Relaxed structures from a DFT study of randomly placed N vacancies in TaN (P-6m2); 2.9 per 100 lattice sites, or 6% of the N sites

They can include metastable forms, forms that only their symmetry keeps from distorting, and reference structures, such as a clean host or a free molecule. Many lattices were held, and may come from another functional. Learned potentials proposed many of the starting structures, and made any amorphous part.

A periodic cell (96 N and 102 Ta atoms), relaxed in PBEsol with the lattice free:
198
Lattice="8.7589 -0.006 -8.6203 5.8353 10.1152 5.7499 7.3008 -7.5857 8.6167" pbc="T T T"
Ta 8.755 -0.004 -8.609
Ta 8.757 -0.008 -5.752
Ta 10.206 2.527 -5.738
Ta 11.675 5.059 -5.731
N 8.757 -1.684 -4.308
N 11.67 -1.688 -4.321
N 7.297 0.835 -4.309
N 10.216 0.834 -4.309
N 8.755 3.369 -4.307
N 11.679 3.372 -4.299
Ta 10.21 -2.528 -2.873
Ta 13.1 -2.548 -2.88
Ta 5.838 -0.006 -2.87
Ta 8.756 0.007 -2.868
Ta 11.679 -0.011 -2.868
Ta 7.289 2.523 -2.885
Ta 10.219 2.523 -2.878
Ta 13.133 2.525 -2.867
Ta 11.669 5.047 -2.867
Ta 13.131 7.581 -2.86
N 13.147 -4.221 -1.461
N 5.84 -1.688 -1.435
N 8.766 -1.687 -1.433
N 11.659 -1.689 -1.447
N 4.378 0.837 -1.442
N 7.3 0.847 -1.435
N 10.215 0.846 -1.433
N 13.135 0.828 -1.436
N 5.851 3.361 -1.436
N 11.671 3.363 -1.428
N 14.59 3.364 -1.434
N 10.213 5.893 -1.428
N 13.13 5.893 -1.429
N 11.67 8.425 -1.431
N 14.594 8.429 -1.424
Ta 11.702 -5.056 0
Ta 14.605 -5.056 -0.026
Ta 16.074 -2.552 0.011
Ta 7.312 -2.532 -0.001
Ta 10.229 -2.515 0.014
Ta 13.142 -2.521 -0.02
Ta 2.91 0.004 -0.003
Ta 5.836 -0.003 0
Ta 8.756 0.008 0.001
Ta 11.684 -0.01 0.001
Ta 14.601 -0.016 0.01
Ta 4.379 2.526 -0.011
Ta 7.293 2.524 0.015
Ta 10.218 2.522 0.013
Ta 13.135 2.521 0.003
Ta 16.056 2.517 -0.003
Ta 5.836 5.044 -0.002
Ta 11.668 5.048 0.006
Ta 8.756 5.058 0.015
Ta 14.596 5.052 0.006
Ta 10.218 7.583 0.003
Ta 13.135 7.583 0.003
Ta 16.052 7.582 0.002
N 14.599 -6.734 1.43
N 10.228 -4.209 1.446
N 16.06 -4.233 1.434
N 2.921 -1.683 1.436
N 5.842 -1.683 1.428
N 8.758 -1.679 1.442
N 11.68 -1.677 1.446
N 14.606 -1.693 1.447
N 17.529 -1.696 1.446
N 7.291 0.841 1.442
N 10.224 0.838 1.443
N 13.139 0.841 1.444
N 16.062 0.84 1.44
N 1.457 0.859 1.435
N 4.373 0.851 1.437
N 5.823 3.368 1.443
N 11.679 3.367 1.443
N 14.597 3.363 1.436
N 17.521 3.356 1.427
N 7.294 5.897 1.44
N 10.217 5.9 1.446
N 13.132 5.894 1.44
N 16.061 5.893 1.429
N 8.759 8.422 1.436
N 11.677 8.425 1.443
N 8.753 3.367 1.453
Ta 13.14 -7.583 2.873
Ta 8.765 -5.056 2.866
Ta 11.675 -5.073 2.865
Ta 14.598 -5.06 2.867
Ta 4.38 -2.526 2.867
Ta 7.296 -2.528 2.874
Ta 10.226 -2.534 2.874
Ta 13.14 -2.514 2.858
Ta 16.058 -2.54 2.873
Ta 2.916 0.013 2.871
Ta 5.833 -0.003 2.874
Ta 8.756 -0.002 2.876
Ta 11.677 0 2.877
Ta 14.602 -0.005 2.873
Ta 17.519 -0.002 2.876
Ta 4.381 2.529 2.884
Ta 7.296 2.532 2.877
Ta 10.215 2.528 2.879
Ta 13.142 2.528 2.877
Ta 16.062 2.532 2.873
Ta 18.988 2.512 2.867
Ta 17.534 5.032 2.869
Ta 5.826 5.062 2.88
Ta 8.752 5.054 2.88
Ta 11.68 5.057 2.882
Ta 14.603 5.059 2.871
Ta 7.298 7.582 2.864
Ta 10.216 7.586 2.878
Ta 13.143 7.58 2.879
N 11.677 -6.753 4.31
N 7.298 -4.219 4.298
N 10.218 -4.213 4.312
N 13.133 -4.214 4.302
N 5.829 -1.69 4.301
N 8.761 -1.688 4.308
N 11.677 -1.686 4.315
N 14.605 -1.684 4.313
N 17.519 -1.681 4.312
N 4.378 0.845 4.314
N 7.293 0.845 4.311
N 10.215 0.841 4.311
N 13.142 0.844 4.313
N 16.065 0.841 4.31
N 18.987 0.839 4.312
N 5.838 3.375 4.318
N 8.756 3.374 4.318
N 11.68 3.37 4.312
N 14.608 3.378 4.312
N 17.526 3.363 4.298
N 20.447 3.357 4.297
N 4.377 5.916 4.318
N 7.291 5.908 4.313
N 10.218 5.899 4.312
N 13.148 5.899 4.316
N 8.747 8.428 4.311
Ta 8.762 -5.058 5.74
Ta 11.678 -5.058 5.74
Ta 5.839 -5.05 5.736
Ta 7.297 -2.526 5.741
Ta 10.216 -2.53 5.748
Ta 13.147 -2.538 5.739
Ta 16.06 -2.526 5.745
Ta 5.832 -0.01 5.745
Ta 8.748 -0.007 5.748
Ta 11.679 -0.004 5.745
Ta 14.6 -0.003 5.747
Ta 17.52 0.001 5.749
Ta 10.217 2.525 5.747
Ta 13.143 2.528 5.744
Ta 16.066 2.537 5.745
Ta 18.985 2.529 5.744
Ta 8.753 5.057 5.747
Ta 11.679 5.058 5.745
Ta 10.215 7.59 5.746
Ta 7.294 2.527 5.752
Ta 5.834 5.069 5.753
Ta 14.608 5.065 5.757
Ta 7.298 7.588 5.757
N 8.749 -6.748 7.171
N 7.296 -4.211 7.165
N 10.217 -4.222 7.168
N 8.752 -1.687 7.182
N 11.679 -1.69 7.18
N 14.602 -1.695 7.185
N 7.29 0.832 7.186
N 10.215 0.837 7.181
N 13.142 0.838 7.177
N 16.058 0.843 7.182
N 8.752 3.368 7.18
N 11.678 3.369 7.179
N 14.597 3.368 7.183
N 17.52 3.36 7.189
N 7.296 5.899 7.184
N 10.215 5.901 7.18
N 13.136 5.899 7.183
Ta 8.752 -5.063 8.599
Ta 10.217 -2.53 8.612
Ta 8.749 -0.01 8.621
Ta 11.68 -0.004 8.617
Ta 14.593 -0.005 8.616
Ta 10.216 2.524 8.613
Ta 13.136 2.524 8.614
Ta 16.058 2.523 8.615
Ta 8.754 5.056 8.618
Ta 11.674 5.055 8.612
N 10.214 0.836 10.05
N 13.134 0.838 10.041
N 11.677 3.373 10.046
N 10.222 5.896 10.037
N 11.669 -1.696 10.052
N 14.595 3.371 10.052
Ta 11.674 -0.004 11.478
Ta 13.136 2.531 11.481
Ta 16.046 2.52 11.489

A periodic cell (96 N and 102 Ta atoms), relaxed in PBEsol with the lattice free:
198
Lattice="5.8402 -10.1172 2.8776 5.8374 0.0032 -11.4937 10.2183 7.5841 5.7461" pbc="T T T"
N 7.305 0.837 -10.056
Ta 10.218 -7.586 -8.613
Ta 8.758 -5.045 -8.62
Ta 7.293 -2.531 -8.61
Ta 10.221 -2.525 -8.607
Ta 5.844 -0.003 -8.619
Ta 8.757 0.004 -8.613
Ta 10.218 2.531 -8.627
N 8.761 -6.739 -7.186
N 11.68 -6.744 -7.18
N 7.295 -4.214 -7.187
N 10.219 -4.219 -7.178
N 13.141 -4.213 -7.178
N 5.834 -1.684 -7.183
N 8.757 -1.684 -7.174
N 11.682 -1.689 -7.185
N 7.295 0.848 -7.182
N 10.215 0.85 -7.193
N 13.131 0.843 -7.19
N 11.673 3.373 -7.188
Ta 10.227 2.525 -5.751
Ta 10.216 -7.587 -5.742
Ta 13.136 -7.586 -5.745
Ta 8.746 -5.064 -5.744
Ta 11.676 -5.056 -5.744
Ta 14.596 -5.053 -5.744
Ta 7.299 -2.531 -5.746
Ta 10.215 -2.531 -5.75
Ta 13.138 -2.519 -5.744
Ta 16.064 -2.531 -5.741
Ta 5.834 0.003 -5.746
Ta 8.76 0.002 -5.749
Ta 11.667 -0.015 -5.742
Ta 14.59 0.007 -5.749
Ta 13.144 2.533 -5.746
Ta 16.052 2.526 -5.743
Ta 11.678 5.06 -5.745
Ta 14.597 5.061 -5.742
N 10.217 -9.274 -4.306
N 8.748 -6.753 -4.312
N 11.672 -6.743 -4.31
N 14.597 -6.742 -4.308
N 7.297 -4.217 -4.321
N 10.221 -4.21 -4.314
N 13.135 -4.211 -4.308
N 16.053 -4.213 -4.303
N 18.978 -4.214 -4.293
N 5.837 -1.681 -4.316
N 8.755 -1.683 -4.315
N 11.672 -1.694 -4.318
N 14.593 -1.677 -4.304
N 17.515 -1.681 -4.301
N 4.375 0.848 -4.309
N 7.296 0.843 -4.319
N 10.221 0.847 -4.326
N 16.047 0.846 -4.31
N 18.973 0.844 -4.304
N 8.754 3.379 -4.321
N 11.688 3.371 -4.318
N 14.595 3.372 -4.307
N 17.516 3.381 -4.308
N 13.138 5.899 -4.305
N 16.063 5.896 -4.311
Ta 7.307 -7.589 -2.853
Ta 10.215 -7.586 -2.87
Ta 13.135 -7.585 -2.875
Ta 5.84 -5.053 -2.868
Ta 8.762 -5.067 -2.885
Ta 11.675 -5.053 -2.872
Ta 14.594 -5.057 -2.873
Ta 4.384 -2.534 -2.876
Ta 7.306 -2.532 -2.885
Ta 10.213 -2.527 -2.872
Ta 13.131 -2.52 -2.873
Ta 16.051 -2.527 -2.869
Ta 18.977 -2.53 -2.867
Ta 2.917 -0.003 -2.874
Ta 5.84 0.001 -2.877
Ta 8.765 0.007 -2.884
Ta 11.671 -0.004 -2.865
Ta 14.589 0.01 -2.859
Ta 17.514 0.005 -2.869
Ta 7.306 2.525 -2.881
Ta 10.22 2.541 -2.892
Ta 13.128 2.54 -2.859
Ta 16.047 2.524 -2.872
Ta 11.674 5.058 -2.874
Ta 14.597 5.058 -2.875
N 2.923 -1.689 -1.451
N 5.839 -6.745 -1.415
N 8.762 -6.734 -1.427
N 11.677 -6.744 -1.436
N 4.376 -4.215 -1.428
N 10.214 -4.216 -1.437
N 13.135 -4.213 -1.439
N 16.057 -4.217 -1.437
N 5.85 -1.695 -1.443
N 8.758 -1.683 -1.439
N 11.679 -1.697 -1.422
N 14.594 -1.689 -1.432
N 17.52 -1.69 -1.435
N 20.438 -1.69 -1.432
N 4.385 0.842 -1.441
N 7.307 0.842 -1.442
N 13.127 0.842 -1.423
N 16.06 0.846 -1.438
N 8.767 3.367 -1.446
N 11.664 3.371 -1.432
N 14.593 3.38 -1.433
N 13.131 5.902 -1.437
Ta 7.299 -7.578 0.007
Ta 10.219 -7.587 0.001
Ta 5.817 -5.06 0.004
Ta 8.766 -5.056 0.006
Ta 11.679 -5.057 -0.001
Ta 14.593 -5.057 0.001
Ta 4.395 -2.533 -0.01
Ta 7.305 -2.533 0.006
Ta 10.211 -2.527 -0.002
Ta 13.139 -2.537 0.005
Ta 16.058 -2.523 0.002
Ta 18.974 -2.532 0.007
Ta 0.012 -0.007 0.006
Ta 2.924 -0.003 -0.013
Ta 5.837 -0.005 -0.006
Ta 8.765 0.003 0.005
Ta 11.694 -0.021 0.009
Ta 14.603 0.004 -0.001
Ta 17.518 -0.01 0
Ta 4.385 2.526 0
Ta 7.306 2.531 -0.005
Ta 10.211 2.531 0.004
Ta 13.132 2.517 0.004
Ta 16.046 2.548 0.005
Ta 8.758 5.052 -0.014
Ta 11.673 5.056 -0.002
Ta 14.591 5.06 -0.002
N 7.3 -9.273 1.44
N 8.761 -6.749 1.445
N 11.68 -6.748 1.438
N 4.371 -4.205 1.442
N 7.297 -4.219 1.445
N 10.221 -4.218 1.441
N 13.139 -4.215 1.428
N 16.058 -4.216 1.435
N 5.834 -1.684 1.44
N 8.759 -1.688 1.444
N 11.681 -1.69 1.444
N 14.599 -1.675 1.443
N 17.513 -1.686 1.443
N 4.376 0.84 1.433
N 7.298 0.841 1.434
N 10.226 0.84 1.445
N 13.151 0.84 1.45
N 5.841 3.375 1.434
N 8.756 3.384 1.439
N 11.681 3.371 1.443
N 14.59 3.378 1.429
N 10.206 5.896 1.438
N 13.136 5.896 1.432
N 5.842 -6.747 1.451
Ta 7.3 -7.593 2.882
Ta 5.842 -5.06 2.876
Ta 8.759 -5.059 2.877
Ta 11.677 -5.065 2.865
Ta 7.304 -2.533 2.871
Ta 10.23 -2.537 2.884
Ta 13.142 -2.527 2.865
Ta 16.05 -2.528 2.878
Ta 18.971 -2.533 2.875
Ta 5.836 -0.003 2.872
Ta 8.76 0.001 2.875
Ta 11.68 0 2.878
Ta 14.609 -0.003 2.891
Ta 7.299 2.532 2.875
Ta 10.222 2.522 2.869
Ta 13.15 2.524 2.876
Ta 8.764 5.05 2.885
Ta 11.681 5.056 2.871
N 8.761 -6.746 4.313
N 10.23 -4.221 4.315
N 8.764 -1.688 4.309
N 11.687 -1.692 4.315
N 14.587 -1.696 4.32
N 17.517 -1.695 4.322
N 10.225 0.837 4.315
N 13.137 0.841 4.32
N 8.765 3.371 4.31
N 11.68 3.364 4.307
N 10.22 5.895 4.313
Ta 11.678 5.053 5.736
Ta 11.679 -5.062 5.76
Ta 13.138 -2.527 5.763
Ta 16.049 -2.539 5.752
Ta 11.678 0 5.752
Ta 14.602 -0.003 5.753
Ta 13.133 2.538 5.752
N 14.602 -1.689 7.192

A periodic cell (96 N and 102 Ta atoms), relaxed in PBEsol with the lattice free:
198
Lattice="-7.2941 7.5858 5.749 -10.219 -7.589 -2.8797 1.461 -7.5816 11.4952" pbc="T T T"
N -8.739 -6.749 -1.447
Ta -10.219 -7.586 0.001
Ta -11.68 -5.065 0.01
Ta -8.758 -5.071 -0.004
Ta -5.843 -5.061 0.011
Ta -7.299 -2.536 -0.008
Ta -4.378 -2.54 -0.008
N -11.684 -6.748 1.447
N -5.843 -6.745 1.449
N -13.148 -4.222 1.433
N -10.209 -4.215 1.429
N -7.299 -4.217 1.434
N -4.38 -4.211 1.437
N -14.596 -1.697 1.425
N -11.675 -1.69 1.424
N -8.755 -1.687 1.427
N -5.843 -1.695 1.428
N -2.927 -1.694 1.415
N -4.376 0.838 1.418
N -8.757 -6.747 1.45
Ta -8.767 -10.105 2.877
Ta -7.305 -7.586 2.879
Ta -10.213 -7.545 2.882
Ta -11.688 -5.057 2.859
Ta -8.754 -5.054 2.869
Ta -5.839 -5.056 2.876
Ta -2.916 -5.056 2.874
Ta -13.128 -2.528 2.869
Ta -10.218 -2.53 2.859
Ta -7.303 -2.535 2.872
Ta -4.377 -2.52 2.871
Ta -1.475 -2.529 2.853
Ta -17.5 -0.007 2.872
Ta -14.592 -0.011 2.856
Ta -11.673 -0.008 2.858
Ta -8.754 -0.004 2.873
Ta -5.834 -0.002 2.856
Ta -2.923 -0.01 2.882
Ta -7.288 2.519 2.867
Ta -4.37 2.529 2.855
N -8.76 -11.794 4.314
N -10.219 -9.259 4.317
N -7.298 -9.266 4.317
N -11.671 -6.722 4.328
N -8.755 -6.723 4.323
N -5.839 -6.739 4.318
N -13.125 -4.204 4.308
N -7.305 -4.211 4.312
N -4.38 -4.212 4.308
N -1.456 -4.204 4.305
N -14.586 -1.682 4.304
N -11.672 -1.682 4.31
N -8.763 -1.693 4.309
N -5.833 -1.683 4.308
N -2.905 -1.701 4.321
N -10.224 0.833 4.307
N -7.291 0.834 4.304
N -11.681 3.355 4.307
N -8.756 3.363 4.304
N -5.831 3.362 4.306
Ta -8.762 -10.109 5.747
Ta -5.838 -10.111 5.748
Ta -4.378 -7.582 5.747
Ta -5.837 -5.05 5.747
Ta -2.916 -5.053 5.744
Ta -14.596 -5.049 5.73
Ta -16.06 -2.529 5.73
Ta -13.13 -2.522 5.748
Ta -7.303 -2.529 5.744
Ta -4.377 -2.519 5.741
Ta -1.455 -2.531 5.747
Ta -8.755 0.002 5.742
Ta -5.825 0.006 5.745
Ta -10.221 2.519 5.743
Ta -7.289 2.522 5.735
Ta -4.38 2.533 5.747
Ta -8.753 5.058 5.74
Ta -5.84 5.055 5.743
Ta -10.219 -7.572 5.751
Ta -7.298 -7.583 5.752
Ta -11.689 -5.054 5.765
Ta -8.757 -5.053 5.762
Ta -10.219 -2.527 5.757
Ta -14.607 -0.012 5.762
Ta -11.679 -0.003 5.758
Ta -2.893 -0.019 5.75
N -8.755 -11.8 7.179
N -10.217 -9.268 7.186
N -7.298 -9.271 7.184
N -4.378 -9.27 7.182
N -11.691 -6.743 7.189
N -8.757 -6.744 7.19
N -5.837 -6.739 7.184
N -2.917 -6.739 7.18
N -13.149 -4.217 7.191
N -10.219 -4.212 7.2
N -7.293 -4.21 7.187
N -4.376 -4.205 7.182
N -1.459 -4.213 7.186
N -14.607 -1.687 7.192
N -11.677 -1.685 7.193
N -8.756 -1.678 7.187
N -5.843 -1.682 7.181
N -2.911 -1.681 7.193
N -10.213 0.841 7.187
N -7.299 0.844 7.178
N -4.37 0.848 7.179
N -8.755 3.362 7.175
N -5.831 3.379 7.177
N -7.3 5.9 7.169
Ta -10.213 -12.653 8.615
Ta -7.294 -12.654 8.619
Ta -11.676 -10.119 8.616
Ta -8.755 -10.12 8.619
Ta -5.838 -10.117 8.619
Ta -13.134 -7.586 8.629
Ta -10.216 -7.586 8.622
Ta -7.296 -7.586 8.621
Ta -4.377 -7.583 8.618
Ta -1.457 -7.583 8.619
Ta -11.682 -5.057 8.623
Ta -8.759 -5.053 8.623
Ta -5.834 -5.052 8.62
Ta -2.919 -5.051 8.616
Ta 0 -5.057 8.629
Ta -14.596 -5.045 8.632
Ta -13.136 -2.524 8.626
Ta -10.215 -2.529 8.625
Ta -7.294 -2.524 8.624
Ta -4.377 -2.514 8.623
Ta -1.457 -2.521 8.623
Ta -11.677 0.005 8.625
Ta -8.753 0.008 8.622
Ta -5.838 0.007 8.605
Ta -2.922 0.011 8.616
Ta -7.29 2.54 8.621
N -2.921 -6.741 10.046
N -8.757 -11.812 10.053
N -5.831 -11.813 10.056
N -13.13 -9.278 10.053
N -10.213 -9.275 10.055
N -7.294 -9.274 10.054
N -4.377 -9.273 10.051
N -14.595 -6.742 10.064
N -11.671 -6.744 10.055
N -8.753 -6.743 10.055
N -5.836 -6.742 10.054
N 0 -6.748 10.054
N -13.134 -4.207 10.063
N -10.216 -4.212 10.063
N -7.295 -4.209 10.055
N -4.375 -4.209 10.055
N -1.459 -4.207 10.055
N -11.672 -1.681 10.058
N -8.754 -1.679 10.057
N -5.833 -1.669 10.056
N -2.919 -1.673 10.059
N -10.211 0.847 10.058
N -7.284 0.85 10.056
N -5.832 3.381 10.056
Ta -11.675 -10.12 11.482
Ta -8.753 -10.123 11.488
Ta -13.133 -7.586 11.489
Ta -10.215 -7.587 11.49
Ta -7.293 -7.586 11.49
Ta -4.374 -7.585 11.49
Ta -1.47 -7.598 11.494
Ta -14.595 -5.059 11.49
Ta -11.673 -5.058 11.497
Ta -8.752 -5.057 11.491
Ta -5.834 -5.054 11.488
Ta -2.91 -5.062 11.49
Ta -10.212 -2.526 11.495
Ta -7.292 -2.526 11.492
Ta -4.376 -2.518 11.491
Ta -8.752 0.007 11.493
Ta -5.837 0.008 11.504
Ta -7.287 2.539 11.493
N -14.591 -6.747 12.924
N -11.673 -6.746 12.916
N -8.75 -6.746 12.925
N -5.837 -6.745 12.924
N -13.134 -4.213 12.928
N -10.212 -4.212 12.928
N -7.294 -4.218 12.925
N -4.377 -4.209 12.921
N -1.444 -4.219 12.924
N -8.752 -1.683 12.93
N -5.837 -1.685 12.932
N -7.297 0.848 12.93
Ta -11.673 -5.059 14.356
Ta -8.76 -5.063 14.366
Ta -10.21 -2.53 14.367
Ta -7.293 -2.534 14.363
Ta -4.377 -2.533 14.368
Ta -5.836 0.003 14.37
N -8.755 -1.694 15.796
N -5.832 -1.69 15.794
